Relaxed structures: Fd-3m NdMg2(100) on Fm-3m HfN(100)

1 cell of NdMg2(100) on 4 of HfN(100), with [01-1] along [011]; the film is strained by +4.3% and +4.3% in the plane and −2.6% along its normal. The learned potential PET-MAD placed the film on the substrate, for up to three pairs of terminations. DFT then relaxed up to 6 Å on each side of the interface, with the rest of the substrate held and the rest of the film rigid, and the same atoms of each slab alone.

The interface (24 Hf, 12 Mg, 24 N and 6 Nd atoms), relaxed in r2SCAN+rVV10:
66
Lattice="6.3839 0 0 0 6.3839 0 0 0 38.4" pbc="T T F"
N 0.007 0 6.932
N 3.199 0 6.932
N 0.007 3.192 6.932
N 3.199 3.192 6.932
Hf 1.601 1.596 7.133
Hf 4.793 1.596 7.133
Hf 1.601 4.788 7.133
Hf 4.793 4.788 7.133
N 1.6 1.595 9.271
N 4.792 1.595 9.271
Hf 0.002 3.191 9.292
Hf 3.194 3.191 9.292
N 1.6 4.787 9.271
N 4.792 4.787 9.271
Hf 0.002 6.383 9.292
Hf 3.194 6.383 9.292
N 0 0 11.544
N 3.192 0 11.544
Hf 1.596 1.596 11.544
Hf 4.788 1.596 11.544
N 0 3.192 11.544
N 3.192 3.192 11.544
Hf 1.596 4.788 11.544
Hf 4.788 4.788 11.544
Hf 0.001 0 13.83
Hf 3.192 0.001 13.826
N 1.597 1.596 13.757
N 4.788 1.596 13.758
Hf 0.001 3.192 13.83
Hf 3.192 3.191 13.826
N 1.596 4.788 13.763
N 4.789 4.788 13.763
Hf 1.59 1.596 16.028
Hf 4.796 1.596 16.03
Hf 1.583 4.788 16.041
Hf 4.803 4.788 16.041
N 3.193 3.194 16.091
N 3.194 6.382 16.091
N 0.001 3.193 16.152
N 0.001 6.383 16.152
Hf 3.194 0.004 18.25
Hf 3.194 3.188 18.25
N 1.607 1.596 18.331
N 4.779 1.596 18.334
N 1.6 4.788 18.275
N 4.788 4.788 18.274
Hf 0.002 0.043 18.378
Hf 0.002 3.15 18.378
Mg 1.706 4.788 20.473
Mg 4.694 4.788 20.473
Nd 3.217 1.596 21.167
Mg 0.013 0.049 22.197
Mg 0.013 3.144 22.197
Nd 3.204 4.788 23.436
Mg 1.588 1.596 24.336
Mg 4.826 1.596 24.338
Nd 0.015 4.788 25.388
Mg 3.207 0.001 26.439
Mg 3.206 3.19 26.438
Nd 0.015 1.595 27.535
Mg 1.605 4.79 28.549
Mg 4.806 4.791 28.545
Nd 3.204 1.601 29.697
Mg 0.011 0.009 30.713
Mg 0.01 3.181 30.707
Nd 3.205 4.788 31.452

The strained slab of Fd-3m NdMg2(100) alone (12 Mg and 6 Nd atoms), relaxed in r2SCAN+rVV10:
18
Lattice="6.3839 0 0 0 6.3839 0 0 0 25.6" pbc="T T F"
Mg 1.685 4.787 7.245
Mg 4.763 4.787 7.245
Nd 3.224 1.593 8.311
Mg 0.034 0.017 9.198
Mg 0.033 3.171 9.197
Nd 3.223 4.789 10.181
Mg 1.617 1.595 11.325
Mg 4.834 1.595 11.325
Nd 0.033 4.786 12.346
Mg 3.225 3.189 13.396
Mg 3.225 6.383 13.397
Nd 0.034 1.594 14.493
Mg 1.623 4.789 15.507
Mg 4.825 4.789 15.503
Nd 3.223 1.599 16.655
Mg 0.03 0.007 17.671
Mg 0.028 3.179 17.665
Nd 3.223 4.786 18.41

The interface (24 Hf, 12 Mg, 24 N and 6 Nd atoms), relaxed in r2SCAN+rVV10:
66
Lattice="6.3839 0 0 0 6.3839 0 0 0 38.4" pbc="T T F"
N 0.007 0 7.083
N 3.199 0 7.083
N 0.007 3.192 7.083
N 3.199 3.192 7.083
Hf 1.601 1.596 7.285
Hf 4.793 1.596 7.285
Hf 1.601 4.788 7.285
Hf 4.793 4.788 7.285
N 1.6 1.595 9.423
N 4.792 1.595 9.423
Hf 0.002 3.191 9.444
Hf 3.194 3.191 9.444
N 1.6 4.787 9.423
N 4.792 4.787 9.423
Hf 0.002 6.383 9.444
Hf 3.194 6.383 9.444
N 0 0 11.696
N 3.192 0 11.696
Hf 1.596 1.596 11.696
Hf 4.788 1.596 11.696
N 0 3.192 11.696
N 3.192 3.192 11.696
Hf 1.596 4.788 11.696
Hf 4.788 4.788 11.696
N 1.599 1.596 13.928
N 4.785 1.595 13.928
N 1.598 4.787 13.931
N 4.785 4.788 13.931
Hf 0 3.193 13.97
Hf 3.192 3.193 13.966
Hf 0 6.382 13.97
Hf 3.192 6.383 13.966
Hf 1.59 1.596 16.207
Hf 4.794 1.596 16.207
N 3.192 3.199 16.239
Hf 1.592 4.788 16.213
Hf 4.792 4.788 16.213
N 3.192 6.376 16.239
N 0 3.197 16.254
N 0 6.379 16.254
Hf 3.192 0.002 18.451
N 1.595 1.596 18.461
N 4.789 1.596 18.461
Hf 0 3.198 18.473
Hf 3.192 3.19 18.451
N 1.597 4.788 18.453
N 4.787 4.788 18.453
Hf 0 6.377 18.473
Mg 1.614 1.595 20.742
Mg 4.773 1.596 20.742
Nd 1.715 4.787 21.081
Nd 4.67 4.787 21.083
Mg 0.002 0.174 23.077
Mg 0.002 3.015 23.076
Nd 3.195 1.594 23.817
Mg 1.601 4.786 24.966
Mg 4.794 4.785 24.97
Nd 0.006 1.595 26.026
Mg 3.202 3.187 27.081
Mg 3.201 6.383 27.083
Nd 0.005 4.786 28.26
Mg 1.625 1.595 29.21
Mg 4.771 1.593 29.21
Nd 3.201 4.784 30.179
Mg 0.008 3.22 31.192
Mg 0.009 6.356 31.187

The strained slab of Fd-3m NdMg2(100) alone (12 Mg and 6 Nd atoms), relaxed in r2SCAN+rVV10:
18
Lattice="6.3839 0 0 0 6.3839 0 0 0 25.6" pbc="T T F"
Nd 0.021 4.772 7.298
Mg 1.654 1.581 7.968
Mg 4.772 1.581 7.968
Nd 3.213 4.772 9.102
Mg 0.021 3.166 10.13
Mg 0.021 6.38 10.129
Nd 3.214 1.581 11.083
Mg 1.618 4.773 12.191
Mg 4.811 4.773 12.194
Nd 0.023 1.582 13.251
Mg 3.219 3.174 14.305
Mg 3.218 6.37 14.307
Nd 0.022 4.773 15.485
Mg 1.642 1.582 16.434
Mg 4.788 1.581 16.435
Nd 3.217 4.771 17.403
Mg 0.024 3.207 18.416
Mg 0.026 6.343 18.411

The interface (24 Hf, 12 Mg, 24 N and 6 Nd atoms), relaxed in r2SCAN+rVV10:
66
Lattice="6.3839 0 0 0 6.3839 0 0 0 40.32" pbc="T T F"
N 0.007 0 7.398
N 3.199 0 7.398
N 0.007 3.192 7.398
N 3.199 3.192 7.398
Hf 1.601 1.596 7.599
Hf 4.793 1.596 7.599
Hf 1.601 4.788 7.599
Hf 4.793 4.788 7.599
N 1.6 1.595 9.737
N 4.792 1.595 9.737
N 1.6 4.787 9.737
N 4.792 4.787 9.737
Hf 0.002 3.191 9.759
Hf 3.194 3.191 9.759
Hf 0.002 6.383 9.759
Hf 3.194 6.383 9.759
N 0 0 12.01
N 3.192 0 12.01
Hf 1.596 1.596 12.01
Hf 4.788 1.596 12.01
N 0 3.192 12.01
N 3.192 3.192 12.01
Hf 1.596 4.788 12.01
Hf 4.788 4.788 12.01
N 1.595 1.598 14.233
N 4.787 1.595 14.224
N 1.595 4.785 14.202
N 4.787 4.791 14.201
Hf 3.197 3.199 14.299
Hf 6.378 3.198 14.299
Hf 3.196 6.379 14.3
Hf 6.38 6.379 14.3
Hf 1.595 1.598 16.538
Hf 4.788 1.606 16.515
Hf 1.595 4.795 16.471
Hf 4.787 4.782 16.477
N 0.002 0.011 16.6
N 3.189 0.011 16.6
N 0.005 3.191 16.598
N 3.186 3.191 16.598
N 4.787 1.607 18.715
N 1.595 4.801 18.701
N 4.787 4.796 18.736
N 1.595 1.592 18.824
Hf 0.027 3.23 18.784
Hf 3.163 3.23 18.784
Hf 3.197 6.36 18.767
Hf 6.378 6.36 18.767
Mg 4.787 1.743 20.86
Nd 1.596 1.301 21.511
Mg 3.23 4.257 22.145
Mg 6.364 4.255 22.147
Nd 4.804 0.691 23.731
Mg 1.611 5.636 24.488
Mg 1.612 2.571 24.552
Nd 4.804 4.029 25.412
Mg 0.018 0.847 26.618
Mg 3.209 0.847 26.615
Nd 1.613 4.048 27.7
Mg 4.807 2.445 28.732
Mg 4.81 5.621 28.755
Nd 1.609 0.849 29.841
Mg 0.026 4.008 30.922
Mg 3.198 4.01 30.919
Nd 4.811 0.87 31.768
Mg 1.617 2.031 32.79

The strained slab of Fd-3m NdMg2(100) alone (12 Mg and 6 Nd atoms), relaxed in r2SCAN+rVV10:
18
Lattice="6.3839 0 0 0 6.3839 0 0 0 25.6" pbc="T T F"
Mg 4.816 2.141 6.737
Nd 1.624 1.067 7.812
Mg 0.011 4.227 8.551
Mg 3.237 4.227 8.551
Nd 4.815 1.046 9.689
Mg 1.623 2.663 10.748
Mg 1.624 5.804 10.728
Nd 4.816 4.251 11.752
Mg 0.029 1.035 12.792
Mg 3.22 1.036 12.789
Nd 1.625 4.237 13.874
Mg 4.818 2.633 14.906
Mg 4.821 5.809 14.929
Nd 1.621 1.038 16.015
Mg 0.037 4.196 17.096
Mg 3.209 4.198 17.093
Nd 4.822 1.058 17.942
Mg 1.629 2.22 18.963
